Relaxed structures: Fm-3m BaF2(110) on Pm-3m Na3OCl(110)

1 cell of BaF2(110) on 1 of Na3OCl(110), with [1-10] along [001]; the film is strained by +1.8% and +1.8% in the plane and −1.5% along its normal. The learned potential PET-MAD placed the film on the substrate, for up to three pairs of terminations. DFT then relaxed up to 6 Å on each side of the interface, with the rest of the substrate held and the rest of the film rigid, and the same atoms of each slab alone.

The interface (9 Ba, 6 Cl, 18 F, 18 Na and 6 O atoms), relaxed in r2SCAN+rVV10:
57
Lattice="4.4327 0 0 0 6.2688 0 0 0 50.4" pbc="T T F"
Na 2.221 1.95 7.01
Na 0.005 5.986 7.856
O 2.22 0.061 8.026
Cl 0.003 3.15 8.052
Na 2.22 4.523 9.377
Na 2.214 1.29 9.86
O 2.218 3.116 11.135
Na 0.003 3.158 11.14
Cl 4.43 6.247 11.233
Na 2.216 1.567 12.732
Na 2.216 4.702 12.732
Na 0 0 14.3
O 2.216 0 14.3
Cl 0 3.134 14.3
Na 2.216 1.567 15.867
Na 2.216 4.702 15.867
Cl 0 0 17.434
Na 0 3.134 17.434
O 2.216 3.134 17.434
Na 2.216 1.567 19.001
Na 2.216 4.702 19.001
Na 0.006 0.018 20.564
Cl 0.046 3.127 20.635
O 2.217 6.262 20.558
Na 2.331 4.598 22.057
Na 2.214 1.472 22.264
Cl 4.269 6.24 23.393
Na 0.09 3.113 23.71
O 2.312 3.143 23.87
Na 1.642 5.063 25.012
Ba 2.727 2.029 26.19
F 0.456 3.589 26.207
F 0.685 0.421 26.318
F 2.687 3.577 28.34
F 2.729 0.38 28.414
Ba 0.475 5.135 28.422
Ba 2.701 1.989 30.53
F 0.484 3.53 30.543
F 0.49 0.454 30.556
F 2.702 0.404 32.688
F 2.705 3.577 32.689
Ba 0.487 5.125 32.689
F 0.488 0.443 34.832
Ba 2.703 1.99 34.832
F 0.485 3.538 34.831
F 2.702 0.404 36.974
F 2.705 3.577 36.975
Ba 0.487 5.125 36.975
F 0.487 0.436 39.138
Ba 2.701 1.991 39.106
F 0.486 3.544 39.139
F 2.702 0.417 41.273
F 2.704 3.565 41.271
Ba 0.485 5.126 41.359
Ba 2.701 1.99 43.289
F 0.489 0.563 43.374
F 0.487 3.42 43.366

The strained slab of Fm-3m BaF2(110) alone (9 Ba and 18 F atoms), relaxed in r2SCAN+rVV10:
27
Lattice="4.4327 0 0 0 6.2688 0 0 0 30.24" pbc="T T F"
F 0.482 0.564 6.578
F 0.483 3.421 6.585
Ba 2.696 1.99 6.665
Ba 0.479 5.128 8.589
F 2.697 0.418 8.679
F 2.7 3.57 8.682
F 0.485 0.437 10.815
Ba 2.705 1.99 10.849
F 0.481 3.542 10.818
F 2.701 0.403 12.976
F 2.704 3.577 12.977
Ba 0.486 5.124 12.977
F 0.487 0.442 15.12
Ba 2.703 1.99 15.12
F 0.485 3.538 15.12
F 2.701 0.403 17.263
F 2.704 3.577 17.264
Ba 0.486 5.124 17.263
F 0.487 0.436 19.427
Ba 2.701 1.99 19.394
F 0.485 3.543 19.427
F 2.701 0.416 21.561
F 2.703 3.565 21.56
Ba 0.484 5.126 21.648
Ba 2.701 1.989 23.578
F 0.488 0.562 23.662
F 0.486 3.42 23.655
